Relaxed structures: Fm-3m CaS(100) on Pnma SrZrO3(010)

2 cells of CaS(100) on 1 of SrZrO3(010), with [010] along [001]; the film is strained by +2.5% and +1.7% in the plane and −0.5% along its normal. The learned potential PET-MAD placed the film on the substrate, for up to three pairs of terminations. DFT then relaxed up to 6 Å on each side of the interface, with the rest of the substrate held and the rest of the film rigid, and the same atoms of each slab alone.

The interface (14 Ca, 30 O, 14 S, 10 Sr and 10 Zr atoms), relaxed in r2SCAN+rVV10:
78
Lattice="5.782 0 0 0 5.8258 0 0 0 51.2" pbc="T T F"
O 3.272 2.736 6.699
O 5.402 5.648 6.697
Sr 3.007 0.238 6.842
Sr 5.671 3.154 6.847
O 1.163 1.737 8.445
O 1.73 4.651 8.444
Zr 0.014 0.02 8.698
Zr 2.879 2.931 8.699
O 4.058 1.171 8.999
O 4.616 4.085 9
O 0.414 0.118 10.795
Sr 5.761 2.729 10.81
O 2.478 3.032 10.795
Sr 2.914 5.641 10.809
O 4.118 1.238 12.52
O 4.555 4.151 12.52
Zr 0 0 12.833
Zr 2.891 2.913 12.833
O 1.227 1.675 13.146
O 1.664 4.588 13.146
Sr 2.855 0.178 14.884
O 3.312 2.806 14.884
Sr 0.036 3.091 14.884
O 5.361 5.718 14.884
O 1.227 1.675 16.622
O 1.664 4.588 16.622
Zr 0 0 16.935
Zr 2.891 2.913 16.935
O 4.118 1.238 17.248
O 4.555 4.151 17.248
O 0.42 0.107 18.985
Sr 5.746 2.735 18.985
O 2.47 3.02 18.985
Sr 2.927 5.648 18.985
O 4.133 1.251 20.705
O 4.54 4.163 20.705
Zr 2.891 2.911 21.025
Zr 5.78 5.824 21.025
O 1.244 1.655 21.355
O 1.646 4.568 21.355
Sr 2.831 0.188 23.112
O 3.319 2.802 23.081
Sr 0.059 3.1 23.112
O 5.354 5.715 23.08
O 1.218 1.645 24.844
O 1.673 4.558 24.845
Zr 5.736 0.024 25.093
Zr 2.937 2.937 25.093
O 3.961 1.065 25.346
O 4.711 3.977 25.346
Ca 2.984 0.138 27.366
Ca 5.688 3.052 27.367
S 0.118 0.114 27.683
S 2.772 3.027 27.683
S 2.915 0.124 30.344
S 5.756 3.037 30.343
Ca 0.015 0.122 30.42
Ca 2.875 3.035 30.42
Ca 2.89 0.124 33.197
S 5.781 0.124 33.197
S 2.89 3.038 33.197
Ca 5.781 3.038 33.197
S 2.89 0.124 36.024
Ca 5.781 0.124 36.024
Ca 2.89 3.038 36.024
S 5.781 3.038 36.024
Ca 2.89 0.124 38.85
S 5.781 0.124 38.85
S 2.89 3.038 38.85
Ca 5.781 3.038 38.85
Ca 0.003 0.126 41.69
S 2.89 0.125 41.656
Ca 2.894 3.039 41.69
S 5.781 3.038 41.656
Ca 2.894 0.124 44.425
Ca 0.003 3.037 44.425
S 0.002 0.125 44.509
S 2.893 3.038 44.509

The strained slab of Fm-3m CaS(100) alone (14 Ca and 14 S atoms), relaxed in r2SCAN+rVV10:
28
Lattice="5.782 0 0 0 5.8258 0 0 0 30.24" pbc="T T F"
S 0.001 0.129 6.635
S 2.89 3.042 6.635
Ca 2.892 0.128 6.721
Ca -0.001 3.04 6.721
Ca 0.001 0.126 9.455
S 2.892 0.128 9.487
Ca 2.889 3.04 9.455
S 5.778 3.041 9.487
Ca 2.889 0.128 12.294
S 5.78 0.128 12.294
S 2.889 3.041 12.294
Ca 5.78 3.041 12.294
S 2.889 0.128 15.121
Ca 5.78 0.128 15.121
Ca 2.889 3.041 15.121
S 5.78 3.041 15.121
Ca 2.889 0.128 17.947
S 5.78 0.128 17.947
S 2.889 3.041 17.947
Ca 5.78 3.041 17.947
Ca 0.002 0.129 20.787
S 2.889 0.129 20.752
Ca 2.893 3.042 20.787
S 5.78 3.042 20.752
Ca 2.893 0.127 23.521
Ca 0.002 3.04 23.521
S 0.001 0.129 23.605
S 2.892 3.042 23.605

The interface (14 Ca, 30 O, 14 S, 10 Sr and 10 Zr atoms), relaxed in r2SCAN+rVV10:
78
Lattice="5.782 0 0 0 5.8258 0 0 0 51.2" pbc="T T F"
O 4.189 1.306 6.559
O 4.484 4.22 6.554
Zr 5.714 0.023 6.831
Zr 2.957 2.938 6.831
O 1.35 1.535 7.054
O 1.542 4.449 7.056
Sr 2.829 0.134 8.675
Sr 0.061 3.045 8.673
O 3.302 2.832 8.785
O 5.373 5.742 8.785
O 1.225 1.672 10.511
O 1.665 4.585 10.513
Zr 2.884 2.901 10.843
Zr 0.005 5.813 10.844
O 4.118 1.238 11.142
O 4.555 4.151 11.142
O 0.42 0.107 12.88
Sr 5.746 2.735 12.88
O 2.47 3.02 12.88
Sr 2.927 5.648 12.88
O 4.118 1.238 14.618
O 4.555 4.151 14.618
Zr 0 0 14.931
Zr 2.891 2.913 14.931
O 1.227 1.675 15.244
O 1.664 4.588 15.244
Sr 2.855 0.178 16.981
O 3.312 2.806 16.981
Sr 0.036 3.091 16.981
O 5.361 5.718 16.981
O 1.227 1.675 18.719
O 1.664 4.588 18.719
Zr 0 0 19.032
Zr 2.891 2.913 19.032
O 4.118 1.238 19.345
O 4.555 4.151 19.345
O 0.403 0.101 21.077
Sr 5.756 2.737 21.063
O 2.488 3.014 21.077
Sr 2.917 5.652 21.063
O 4.132 1.251 22.875
O 4.543 4.163 22.875
Zr 0.02 0.005 23.158
Zr 2.87 2.92 23.158
O 1.221 1.681 23.354
O 1.672 4.596 23.355
Sr 2.979 0.15 24.953
Sr 5.692 3.056 24.952
O 3.166 2.807 25.222
O 5.508 5.724 25.222
Ca 2.932 2.893 27.609
Ca 5.74 5.806 27.609
S 0.045 2.881 27.759
S 2.845 5.793 27.759
Ca 0.009 2.887 30.541
S 2.902 2.887 30.502
Ca 2.882 5.8 30.54
S 5.77 5.8 30.502
S 0 2.887 33.337
Ca 2.891 2.887 33.337
Ca 0 5.8 33.337
S 2.891 5.8 33.337
Ca 0 2.887 36.163
S 2.891 2.887 36.163
S 0 5.8 36.163
Ca 2.891 5.8 36.163
S 0 2.887 38.99
Ca 2.891 2.887 38.99
Ca 0 5.8 38.99
S 2.891 5.8 38.99
Ca 0.003 2.888 41.83
S 2.891 2.888 41.795
S 0 5.8 41.795
Ca 2.894 5.801 41.83
S 0.003 2.888 44.648
Ca 2.894 2.886 44.564
Ca 0.003 5.799 44.564
S 2.894 5.801 44.648
